Relaxed structures from a DFT study of a Si dangling bond (backed by two Si and one O) near the interface of SiO2 on Si0.75Ge0.25(001) strained to Si

They can include metastable forms and reference structures, such as a clean host or a free molecule. Learned potentials proposed many of the starting structures, and made any amorphous part.

A periodic cell (Ge20H5O69Si113, charge -1), relaxed in r2SCAN:
207
Lattice="10.8886 0 0 0 10.8886 0 0.5327 0.1803 30.2467" pbc="T T T"
O 2.838 8.157 0.174
O 8.35 2.691 0.266
Si 1.66 7.089 0.637
Si 4.309 4.084 0.676
Si 7.554 7.413 0.741
Si 3.962 9.27 0.68
Si 7.265 1.552 0.774
Si 9.498 3.738 0.84
Si 9.286 9.193 0.811
Si 0.797 0.564 1.06
Si 2.82 5.428 1.914
Si 5.667 2.748 2.039
Si 8.376 5.512 1.957
Si 0.149 8.214 2.037
Si 5.649 8.178 1.953
Si 2.849 10.869 2.008
Si 0.164 2.573 2.106
Si 8.338 10.872 2.133
Si 4.235 1.361 3.328
Si 1.508 4.054 3.335
Si 4.251 6.777 3.291
Si 7.021 4.135 3.372
Si 9.739 6.78 3.398
Si 1.555 9.5 3.412
Si 6.888 9.551 3.424
Si 9.673 1.331 3.5
Si 2.902 2.739 4.709
Ge 5.57 5.42 4.747
Si 2.923 8.132 4.736
Si 8.331 8.175 4.718
Si 8.337 2.756 4.787
Ge 0.168 5.389 4.793
Ge 0.152 10.818 4.815
Ge 5.536 10.898 4.811
Ge 6.974 6.826 6.149
Ge 1.541 1.376 6.154
Ge 6.965 1.398 6.187
Si 4.219 4.055 6.159
Si 9.678 4.053 6.202
Ge 1.566 6.797 6.175
Si 4.199 9.49 6.181
Si 9.649 9.476 6.187
Si 8.327 5.425 7.538
Si 0.145 8.149 7.54
Si 5.582 8.177 7.548
Si 2.867 10.865 7.547
Si 0.149 2.706 7.565
Si 5.576 2.74 7.558
Si 2.901 5.411 7.566
Si 8.328 10.873 7.552
Si 4.207 1.372 8.882
Si 9.664 1.355 8.928
Si 1.537 4.042 8.909
Si 6.971 4.073 8.91
Si 4.232 6.813 8.922
Si 9.676 6.789 8.891
Si 1.502 9.504 8.901
Si 6.953 9.522 8.905
Si 8.324 8.154 10.237
Si 2.904 2.72 10.288
Si 8.322 2.734 10.3
Ge 5.596 5.424 10.305
Ge 11.026 5.391 10.274
Si 2.873 8.186 10.284
Ge 11.019 10.848 10.309
Ge 5.548 10.895 10.273
Ge 1.554 1.356 11.697
Ge 6.909 1.404 11.709
Si 4.237 4.056 11.706
Si 9.677 4.054 11.711
Ge 1.533 6.778 11.681
Ge 6.998 6.821 11.707
Si 9.619 9.464 11.661
Si 4.187 9.556 11.69
Si 10.955 8.089 13.016
Si 5.574 8.225 13.006
Si 8.24 10.814 12.996
Si 11.057 2.709 13.058
Si 2.928 5.42 13.079
Si 8.354 5.419 13.106
Si 2.879 10.889 13.147
Si 5.554 2.77 13.171
Si 9.62 1.282 14.257
Si 1.434 9.417 14.322
Si 1.57 4.048 14.42
Si 4.281 6.878 14.38
Si 6.893 9.519 14.437
Si 6.992 4.125 14.511
Si 9.663 6.79 14.508
Si 4.2 1.41 14.571
Si 10.91 10.742 15.586
Si 8.387 2.642 15.71
Si 2.813 8.145 15.709
Ge 11.104 5.403 15.828
Ge 5.782 5.73 15.849
Si 8.284 8.21 15.81
Ge 5.593 10.908 15.916
Si 3.038 2.962 15.956
O 1.089 0.882 16.296
Si 10.088 3.611 16.989
Si 4.22 4.594 17.089
Si 1.826 6.563 17.135
Si 3.961 9.604 17.095
Si 9.431 9.749 17.096
Si 7.313 1.153 17.16
Si 0.819 1.998 17.439
O 2.329 2.611 17.459
Ge 6.946 7.175 17.507
O 3.041 5.596 17.666
O 8.383 10.896 17.662
H 3.035 10.527 17.809
O 5.032 3.972 18.359
H 9.664 3.971 18.356
O 10.007 8.96 18.418
O 6.822 2.006 18.465
O 1.115 7.202 18.456
Si 5.341 8.559 18.607
O 11.196 1.192 18.749
Si 6.336 3.405 19.116
O 7.561 4.476 19.165
O 9.594 6.415 19.206
Si 10.638 7.667 19.175
Si 8.009 6.034 19.393
O 5.925 9.863 19.446
O 4.764 7.533 19.764
Si 10.905 1.245 20.333
O 5.858 3.114 20.617
O 9.315 1.196 20.695
O 11.035 8.144 20.668
O 0.655 2.622 20.855
Si 5.617 10.429 20.937
O 4.625 0.811 20.998
O 7.734 6.347 20.979
O 0.683 10.792 20.966
O 3.247 2.994 21.176
Si 4.697 2.367 21.447
Si 4.552 7.69 21.368
O 1.591 4.985 21.563
Si 10.91 9.455 21.606
O 7.015 10.919 21.55
Si 1.775 3.368 21.741
O 3.023 7.293 21.707
Si 8.57 0.276 21.818
O 4.907 9.225 21.767
O 9.326 9.732 21.84
O 5.51 6.71 22.213
Si 7.006 6.142 22.421
Si 2.301 6.088 22.511
O 6.959 4.581 22.871
O 5.149 2.572 22.988
O 0.752 9.187 23.008
O 8.698 0.995 23.248
O 1.522 2.848 23.245
O 3.437 5.279 23.332
O 1.25 6.679 23.573
O 7.705 6.996 23.608
Si 6.156 3.534 23.826
H 1.96 3.259 23.999
Si 0.645 8.058 24.157
O 10.005 7.784 24.524
Si 8.039 1.227 24.7
O 7.147 2.576 24.657
O 5.303 4.402 24.892
Si 3.874 5.147 24.877
Si 8.562 7.26 24.962
O 7.137 10.816 25.11
O 1.445 8.551 25.442
O 2.708 4.217 25.513
O 3.991 6.598 25.559
O 9.271 1.482 25.701
O 8.684 5.864 25.779
O 7.937 8.42 25.912
O 5.419 8.816 25.958
H 2.877 10.573 25.97
Si 6.84 9.593 26.15
O 0.683 2.758 26.327
Si 2.158 9.45 26.583
Si 4.507 7.665 26.672
Si 10.094 2.283 26.832
Si 1.962 3.611 26.82
O 9.288 3.645 27.195
Si 8.907 5.221 27.255
O 3.229 8.438 27.299
O 3.001 2.636 27.568
O 1.024 10.015 27.576
O 6.867 10.261 27.626
O 5.191 4.12 27.706
O 1.567 4.866 27.747
O 5.33 6.808 27.778
O 10.274 1.222 28.033
O 10.111 6.058 27.979
O 5.24 1.453 28.1
O 7.519 5.353 28.06
Si 4.412 2.822 28.328
Si 5.94 5.415 28.361
Si 11.161 10.914 28.696
Si 6.112 0.251 28.766
Si 0.545 5.556 28.795
O 10.185 9.916 29.528
O 1.389 0.734 29.626
O 1.359 6.732 29.551
H 7.716 7.309 29.579
O 5.138 10.145 29.582
O 7.224 0.949 29.701
O 10.921 4.423 29.809
O 4.147 3.165 29.891
O 5.694 5.318 29.961

A periodic cell (Ge20H5O69Si113, net moment 1 μB), relaxed in r2SCAN:
207
Lattice="10.8886 0 0 0 10.8886 0 0.5327 0.1803 30.2467" pbc="T T T"
O 8.34 2.7 0.249
O 2.825 8.177 0.16
Si 1.658 7.093 0.606
Si 3.953 9.289 0.645
Si 4.356 4.114 0.653
Si 7.505 7.393 0.747
Si 1.437 1.31 0.751
Si 7.25 1.564 0.753
Si 9.469 3.766 0.815
Si 9.198 9.141 0.773
Si 2.815 5.427 1.877
Si 5.617 8.187 1.939
Si 5.674 2.762 2.037
Si 8.35 5.518 1.952
Si 0.121 8.199 1.993
Si 2.857 10.873 2.022
Si 0.097 2.609 2.144
Si 8.297 10.863 2.106
Si 4.236 1.39 3.338
Si 1.515 4.068 3.332
Si 4.229 6.776 3.27
Si 7.008 4.145 3.375
Si 9.713 6.795 3.382
Si 1.492 9.524 3.385
Si 6.869 9.545 3.413
Si 9.646 1.287 3.5
Si 2.892 2.751 4.715
Ge 5.553 5.434 4.743
Si 2.894 8.152 4.682
Si 8.312 8.18 4.714
Si 8.329 2.755 4.763
Ge 0.151 5.402 4.772
Ge 0.135 10.821 4.841
Ge 5.528 10.902 4.801
Ge 1.554 6.816 6.146
Ge 6.958 6.832 6.147
Ge 1.532 1.39 6.154
Ge 6.955 1.407 6.173
Si 4.208 4.069 6.159
Si 9.668 4.052 6.181
Si 4.171 9.495 6.154
Si 9.625 9.474 6.191
Si 5.566 2.749 7.55
Si 8.314 5.424 7.525
Si 11.019 8.148 7.533
Si 5.558 8.185 7.535
Si 2.856 10.869 7.538
Si 8.308 10.88 7.549
Si 0.136 2.719 7.559
Si 2.886 5.43 7.552
Si 4.199 1.376 8.873
Si 9.651 1.363 8.921
Si 1.524 4.058 8.9
Si 6.96 4.078 8.904
Si 4.217 6.822 8.916
Si 9.664 6.786 8.883
Si 1.489 9.509 8.893
Si 6.929 9.53 8.898
Si 8.307 8.157 10.223
Si 2.893 2.73 10.275
Si 8.311 2.74 10.296
Ge 5.584 5.432 10.297
Ge 11.014 5.398 10.274
Si 2.861 8.194 10.279
Ge 5.535 10.904 10.272
Ge 11.006 10.854 10.301
Si 9.604 9.468 11.649
Ge 1.544 1.365 11.686
Ge 6.899 1.411 11.706
Si 4.227 4.063 11.698
Si 9.666 4.059 11.708
Ge 1.522 6.787 11.678
Ge 6.987 6.827 11.701
Si 4.175 9.562 11.687
Si 10.943 8.098 13.011
Si 5.565 8.231 13.001
Si 8.23 10.818 12.989
Si 11.049 2.714 13.052
Si 2.919 5.427 13.073
Si 8.344 5.427 13.101
Si 2.868 10.898 13.14
Si 5.544 2.778 13.166
Si 9.613 1.284 14.251
Si 1.425 9.426 14.318
Si 1.562 4.053 14.414
Si 4.275 6.882 14.376
Si 6.886 9.525 14.433
Si 6.983 4.132 14.507
Si 9.653 6.797 14.504
Si 4.191 1.416 14.566
Si 10.903 10.749 15.586
Si 8.381 2.647 15.702
Si 2.81 8.154 15.703
Ge 11.097 5.408 15.822
Ge 5.776 5.737 15.848
Si 8.277 8.217 15.808
Ge 5.586 10.915 15.909
Si 3.031 2.969 15.952
O 1.078 0.891 16.293
Si 10.081 3.616 16.985
Si 4.214 4.599 17.089
Si 1.821 6.572 17.127
Si 3.958 9.612 17.094
Si 9.424 9.756 17.097
Si 7.306 1.161 17.155
Si 0.813 2.003 17.443
O 2.321 2.619 17.452
Ge 6.94 7.184 17.505
O 3.034 5.603 17.656
O 8.375 10.903 17.655
H 3.025 10.538 17.796
H 9.647 3.981 18.345
O 5.024 3.979 18.359
O 1.111 7.215 18.444
O 10.001 8.969 18.419
O 6.814 2.015 18.456
Si 5.338 8.571 18.614
O 11.196 1.199 18.755
Si 6.33 3.412 19.115
O 7.554 4.484 19.157
O 9.595 6.421 19.194
Si 10.637 7.676 19.172
Si 8.012 6.038 19.385
O 5.93 9.867 19.456
O 4.755 7.542 19.763
Si 10.916 1.246 20.343
O 5.861 3.118 20.617
O 9.327 1.195 20.712
O 11.043 8.145 20.665
O 0.67 2.621 20.864
O 4.639 0.809 21.017
O 7.744 6.353 20.97
Si 5.63 10.427 20.953
O 0.696 10.791 20.97
O 3.26 3 21.203
Si 4.556 7.686 21.37
Si 4.71 2.367 21.459
O 1.586 4.984 21.607
Si 10.926 9.453 21.61
O 7.03 10.915 21.569
O 3.03 7.287 21.721
Si 8.587 0.271 21.834
Si 1.782 3.364 21.761
O 4.924 9.217 21.777
O 9.344 9.728 21.854
O 5.514 6.692 22.199
Si 7.013 6.136 22.408
Si 2.317 6.087 22.538
O 6.988 4.575 22.862
O 5.182 2.567 22.998
O 0.773 9.18 23.012
O 8.73 0.982 23.27
O 1.529 2.827 23.262
O 3.458 5.264 23.341
O 1.306 6.694 23.635
O 7.698 6.994 23.601
Si 6.193 3.531 23.825
H 1.986 3.228 24.008
Si 0.653 8.068 24.174
O 10.008 7.768 24.501
Si 8.066 1.223 24.715
O 7.188 2.581 24.667
O 5.343 4.405 24.893
Si 3.908 5.136 24.878
Si 8.566 7.25 24.943
O 7.153 10.819 25.123
O 2.757 4.192 25.531
O 1.38 8.602 25.493
O 4.006 6.589 25.564
O 9.285 1.452 25.749
O 8.696 5.85 25.762
O 7.943 8.403 25.906
O 5.422 8.829 25.942
H 2.847 10.601 26.018
Si 6.854 9.583 26.139
O 0.712 2.737 26.338
Si 2.15 9.461 26.623
Si 4.518 7.673 26.655
Si 1.988 3.6 26.821
Si 10.123 2.272 26.851
O 9.322 3.64 27.207
Si 8.926 5.215 27.234
O 3.238 8.436 27.292
O 3.015 2.634 27.611
O 6.88 10.233 27.63
O 5.209 4.154 27.676
O 1.579 4.854 27.746
O 1.078 10.014 27.701
O 5.361 6.839 27.77
O 5.284 1.468 28.033
O 10.122 6.061 27.963
O 10.338 1.243 28.087
O 7.546 5.356 28.055
Si 4.466 2.838 28.289
Si 5.966 5.443 28.337
Si 6.12 0.258 28.73
Si 0.553 5.558 28.774
Si 11.101 10.866 28.765
O 1.363 6.741 29.523
O 10.048 9.862 29.483
H 7.74 7.339 29.561
O 5.105 10.192 29.557
O 7.214 0.955 29.687
O 10.93 4.437 29.812
O 1.191 0.536 29.917
O 4.263 3.163 29.866
O 5.726 5.356 29.944

A periodic cell (Ge20H5O69Si113, net moment 1 μB), relaxed in r2SCAN:
207
Lattice="10.8886 0 0 0 10.8886 0 0.5327 0.1803 30.2467" pbc="T T T"
O 8.34 2.686 0.245
O 2.83 8.148 0.161
Si 1.655 7.074 0.619
Si 3.972 9.242 0.647
Si 4.304 4.083 0.662
Si 7.552 7.41 0.738
Si 7.25 1.551 0.754
Si 9.471 3.752 0.802
Si 9.265 9.179 0.804
Si 1.036 0.823 1.044
Si 2.815 5.424 1.902
Si 8.369 5.515 1.945
Si 5.647 8.169 1.943
Si 5.665 2.751 2.026
Si 0.148 8.193 2.027
Si 2.9 10.82 2.042
Si 8.311 10.873 2.125
Si 0.099 2.622 2.15
Si 4.247 1.379 3.344
Si 1.522 4.063 3.349
Si 4.247 6.768 3.283
Si 7.013 4.137 3.364
Si 9.726 6.78 3.395
Si 1.53 9.494 3.422
Si 6.881 9.541 3.421
Si 9.651 1.305 3.519
Si 2.898 2.735 4.724
Ge 5.566 5.42 4.747
Si 2.919 8.126 4.723
Si 8.322 8.17 4.721
Si 8.324 2.757 4.781
Ge 0.157 5.39 4.792
Ge 0.147 10.816 4.839
Ge 5.536 10.89 4.812
Ge 1.538 1.377 6.167
Ge 6.96 1.397 6.186
Si 9.67 4.047 6.199
Si 4.219 4.056 6.164
Ge 1.563 6.796 6.17
Ge 6.967 6.822 6.154
Si 4.188 9.485 6.177
Si 9.638 9.466 6.194
Si 8.321 5.42 7.54
Si 0.14 8.141 7.543
Si 5.574 8.173 7.549
Si 0.142 2.708 7.569
Si 5.573 2.738 7.561
Si 2.897 5.411 7.566
Si 2.865 10.859 7.551
Si 8.32 10.87 7.555
Si 4.205 1.367 8.885
Si 9.659 1.353 8.931
Si 1.532 4.043 8.912
Si 6.967 4.069 8.914
Si 4.227 6.811 8.925
Si 9.672 6.782 8.894
Si 1.497 9.499 8.903
Si 6.943 9.52 8.908
Si 8.317 8.149 10.235
Si 2.9 2.719 10.288
Si 8.318 2.731 10.303
Ge 5.592 5.422 10.308
Ge 11.023 5.389 10.281
Si 2.869 8.183 10.287
Ge 11.014 10.844 10.311
Ge 5.544 10.893 10.279
Ge 1.551 1.354 11.697
Ge 6.906 1.403 11.713
Si 4.233 4.054 11.708
Si 9.673 4.051 11.715
Ge 1.53 6.777 11.685
Ge 6.995 6.819 11.71
Si 9.613 9.46 11.66
Si 4.183 9.553 11.693
Si 10.951 8.088 13.018
Si 5.571 8.222 13.009
Si 8.236 10.811 12.996
Si 11.055 2.706 13.06
Si 2.925 5.418 13.081
Si 8.351 5.418 13.108
Si 2.876 10.888 13.148
Si 5.551 2.769 13.173
Si 9.617 1.278 14.257
Si 1.431 9.415 14.323
Si 1.568 4.045 14.422
Si 4.281 6.874 14.382
Si 6.891 9.517 14.439
Si 6.989 4.124 14.514
Si 9.66 6.788 14.511
Si 4.198 1.408 14.572
Si 10.909 10.741 15.589
Si 8.387 2.64 15.71
Si 2.814 8.144 15.709
Ge 11.103 5.401 15.83
Si 8.284 8.21 15.812
Ge 5.781 5.73 15.853
Ge 5.592 10.907 15.916
Si 3.038 2.961 15.959
O 1.087 0.887 16.287
Si 10.087 3.608 16.992
Si 4.22 4.592 17.094
Si 1.826 6.563 17.136
Si 3.96 9.604 17.095
Si 9.431 9.75 17.101
Si 7.312 1.153 17.161
Si 0.819 1.994 17.442
O 2.328 2.609 17.458
Ge 6.946 7.178 17.508
O 3.039 5.595 17.664
O 8.381 10.895 17.66
H 3.03 10.53 17.801
O 5.032 3.973 18.362
H 9.656 3.971 18.354
O 10.007 8.961 18.421
O 6.822 2.009 18.462
O 1.115 7.205 18.453
Si 5.342 8.565 18.611
O 11.197 1.18 18.746
Si 6.338 3.407 19.119
O 7.561 4.479 19.163
O 9.597 6.416 19.203
Si 10.641 7.669 19.177
Si 8.014 6.035 19.391
O 5.925 9.869 19.448
O 4.764 7.537 19.763
Si 10.912 1.243 20.333
O 5.865 3.115 20.62
O 9.322 1.196 20.699
O 11.042 8.144 20.67
O 0.664 2.623 20.842
Si 5.621 10.432 20.942
O 4.629 0.813 21.007
O 7.738 6.353 20.974
O 0.69 10.792 20.973
O 3.254 3.005 21.177
Si 4.7 2.37 21.45
Si 4.554 7.692 21.368
O 1.586 4.987 21.575
Si 10.917 9.454 21.609
O 7.021 10.92 21.556
Si 1.777 3.369 21.736
O 3.026 7.293 21.709
Si 8.578 0.274 21.819
O 4.913 9.225 21.77
O 9.333 9.73 21.843
O 5.511 6.707 22.209
Si 7.008 6.143 22.413
Si 2.308 6.088 22.515
O 6.971 4.582 22.865
O 5.155 2.578 22.993
O 0.754 9.182 23.015
O 1.521 2.838 23.237
O 8.712 0.989 23.253
O 3.448 5.27 23.326
O 1.284 6.685 23.603
O 7.699 6.998 23.605
Si 6.169 3.537 23.821
H 1.977 3.236 23.986
Si 0.648 8.056 24.164
O 10.011 7.757 24.52
Si 8.042 1.225 24.696
O 7.161 2.58 24.656
O 5.323 4.409 24.894
Si 3.889 5.141 24.866
Si 8.56 7.257 24.952
O 7.13 10.819 25.103
O 2.733 4.199 25.511
O 1.407 8.573 25.471
O 3.987 6.591 25.558
O 9.261 1.462 25.724
O 8.666 5.862 25.783
O 7.946 8.423 25.906
O 5.423 8.81 25.944
H 2.879 10.579 25.961
Si 6.842 9.589 26.131
O 0.68 2.76 26.306
Si 2.168 9.458 26.585
Si 4.51 7.662 26.657
Si 10.097 2.286 26.823
Si 1.96 3.609 26.8
O 9.291 3.644 27.199
Si 8.896 5.217 27.249
O 3.239 8.441 27.292
O 2.976 2.632 27.584
O 1.079 10.04 27.63
O 6.863 10.255 27.615
O 5.174 4.12 27.707
O 1.556 4.869 27.722
O 5.333 6.811 27.774
O 10.311 1.248 28.049
O 10.092 6.054 27.991
O 5.229 1.453 28.092
O 7.513 5.338 28.071
Si 4.398 2.82 28.32
Si 5.932 5.415 28.35
Si 6.105 0.247 28.741
Si 11.177 10.936 28.711
Si 0.539 5.549 28.774
O 1.349 6.723 29.542
H 7.761 7.343 29.558
O 10.207 9.951 29.558
O 5.123 10.145 29.563
O 1.389 0.754 29.681
O 7.212 0.936 29.692
O 10.937 4.405 29.799
O 4.138 3.153 29.893
O 5.683 5.322 29.956

A periodic cell (Ge20H5O69Si113, charge +1), relaxed in r2SCAN:
207
Lattice="10.8886 0 0 0 10.8886 0 0.5327 0.1803 30.2467" pbc="T T T"
O 8.345 2.677 0.232
O 2.816 8.149 0.15
Si 1.641 7.069 0.594
Si 3.978 9.22 0.62
Si 7.239 1.551 0.728
Si 4.282 4.071 0.668
Si 7.521 7.386 0.708
Si 9.46 3.76 0.771
Si 9.216 9.144 0.757
Si 1.299 1.107 0.992
Si 2.801 5.429 1.895
Si 8.359 5.514 1.921
Si 5.639 8.156 1.93
Si 5.665 2.749 2.015
Si 0.119 8.186 1.985
Si 2.952 10.816 2.051
Si 8.288 10.853 2.085
Si 0.085 2.674 2.175
Si 7.008 4.143 3.345
Si 4.241 6.766 3.269
Si 4.264 1.398 3.366
Si 1.538 4.085 3.375
Si 9.712 6.783 3.376
Si 1.475 9.51 3.393
Si 6.873 9.533 3.406
Si 9.647 1.256 3.494
Si 2.901 2.741 4.739
Si 8.34 2.764 4.741
Ge 5.567 5.426 4.739
Si 2.918 8.154 4.681
Si 8.315 8.169 4.71
Ge 0.146 5.41 4.788
Ge 5.548 10.888 4.811
Ge 0.143 10.82 4.855
Ge 1.563 6.824 6.146
Ge 6.965 6.825 6.149
Ge 1.54 1.385 6.173
Ge 6.981 1.403 6.166
Si 9.67 4.048 6.186
Si 4.227 4.067 6.165
Si 4.183 9.493 6.165
Si 9.627 9.461 6.194
Si 5.588 2.744 7.549
Si 8.32 5.42 7.531
Si 0.141 8.148 7.539
Si 5.568 8.178 7.54
Si 2.867 10.863 7.55
Si 0.139 2.718 7.566
Si 2.899 5.433 7.55
Si 8.322 10.877 7.552
Si 4.216 1.373 8.875
Si 9.661 1.358 8.929
Si 1.533 4.061 8.899
Si 6.971 4.074 8.912
Si 4.227 6.819 8.923
Si 9.675 6.781 8.886
Si 1.498 9.505 8.902
Si 6.938 9.528 8.9
Si 8.318 8.154 10.224
Si 2.907 2.732 10.272
Si 8.32 2.736 10.303
Ge 5.593 5.428 10.303
Ge 11.025 5.396 10.279
Si 2.87 8.189 10.287
Ge 5.546 10.9 10.278
Ge 11.017 10.851 10.31
Ge 1.558 1.365 11.686
Ge 6.909 1.408 11.713
Si 4.236 4.06 11.704
Si 9.677 4.056 11.713
Ge 1.532 6.783 11.685
Ge 6.998 6.825 11.704
Si 9.613 9.463 11.654
Si 4.185 9.558 11.692
Si 10.952 8.094 13.017
Si 5.576 8.227 13.006
Si 8.239 10.814 12.993
Si 11.061 2.711 13.056
Si 2.928 5.423 13.079
Si 8.354 5.424 13.105
Si 2.879 10.897 13.143
Si 5.553 2.775 13.171
Si 9.623 1.28 14.252
Si 1.436 9.423 14.32
Si 1.573 4.049 14.421
Si 4.286 6.878 14.381
Si 6.896 9.521 14.439
Si 6.993 4.13 14.512
Si 9.663 6.793 14.511
Si 4.201 1.414 14.571
Si 10.912 10.745 15.59
Si 8.393 2.644 15.704
Si 2.82 8.151 15.705
Ge 11.106 5.403 15.828
Si 8.286 8.213 15.814
Ge 5.786 5.735 15.854
Ge 5.595 10.912 15.913
Si 3.041 2.965 15.96
O 1.087 0.893 16.288
Si 10.09 3.61 16.992
Si 4.224 4.596 17.096
Si 1.829 6.57 17.132
Si 3.964 9.612 17.096
Si 9.435 9.753 17.104
Si 7.316 1.159 17.158
Si 0.822 1.995 17.449
O 2.33 2.614 17.457
Ge 6.947 7.184 17.512
O 3.043 5.601 17.657
O 8.384 10.901 17.656
H 3.029 10.541 17.789
H 9.649 3.98 18.348
O 5.035 3.98 18.364
O 1.119 7.214 18.446
O 10.01 8.966 18.424
O 6.825 2.017 18.456
Si 5.342 8.572 18.619
O 11.206 1.182 18.756
Si 6.34 3.411 19.121
O 7.563 4.483 19.166
O 9.604 6.419 19.198
Si 10.646 7.673 19.178
Si 8.022 6.037 19.392
O 5.927 9.872 19.459
O 4.757 7.541 19.764
Si 10.92 1.239 20.344
O 5.869 3.112 20.621
O 9.329 1.187 20.709
O 11.051 8.142 20.672
O 0.669 2.621 20.854
O 4.637 0.811 21.028
O 7.751 6.359 20.976
Si 5.628 10.428 20.959
O 0.699 10.788 20.985
O 3.262 3.009 21.193
Si 4.556 7.685 21.371
Si 4.708 2.371 21.459
O 1.578 4.981 21.621
Si 10.926 9.448 21.617
O 7.029 10.913 21.575
O 3.032 7.28 21.724
Si 8.589 0.264 21.829
Si 1.782 3.36 21.753
O 4.921 9.215 21.781
O 9.342 9.72 21.855
O 5.514 6.691 22.201
Si 7.014 6.14 22.409
Si 2.323 6.08 22.543
O 6.994 4.58 22.867
O 5.171 2.582 23.002
O 0.76 9.168 23.027
O 1.534 2.807 23.25
O 8.736 0.976 23.269
O 3.466 5.248 23.339
O 7.69 6.999 23.61
O 1.337 6.693 23.663
Si 6.195 3.536 23.823
H 2.023 3.184 23.988
Si 0.652 8.055 24.186
O 10.017 7.719 24.52
Si 8.046 1.211 24.699
O 7.186 2.578 24.662
O 5.358 4.41 24.908
Si 3.912 5.117 24.873
Si 8.557 7.248 24.95
O 7.117 10.811 25.09
O 2.78 4.148 25.526
O 1.349 8.613 25.52
O 3.979 6.566 25.576
O 9.244 1.416 25.77
O 8.645 5.856 25.793
O 7.957 8.424 25.906
O 5.427 8.787 25.937
H 2.886 10.584 25.964
Si 6.84 9.579 26.113
O 0.666 2.753 26.277
Si 2.177 9.47 26.6
Si 4.509 7.649 26.653
Si 10.096 2.276 26.823
Si 1.941 3.6 26.784
O 9.291 3.632 27.207
Si 8.869 5.198 27.249
O 3.244 8.439 27.291
O 2.901 2.618 27.645
O 6.846 10.258 27.597
O 5.108 4.112 27.724
O 1.52 4.88 27.674
O 1.161 10.08 27.713
O 5.325 6.804 27.786
O 10.047 6.041 28.022
O 10.367 1.278 28.084
O 5.182 1.447 28.097
O 7.481 5.287 28.071
Si 4.347 2.808 28.332
Si 5.902 5.397 28.346
Si 6.089 0.249 28.716
Si 11.145 10.914 28.739
Si 0.522 5.543 28.751
O 1.339 6.713 29.522
H 7.733 7.33 29.527
O 10.135 9.908 29.501
O 5.117 10.144 29.552
O 7.194 0.951 29.664
O 10.968 4.382 29.79
O 1.252 0.649 29.896
O 4.085 3.123 29.922
O 5.658 5.299 29.956
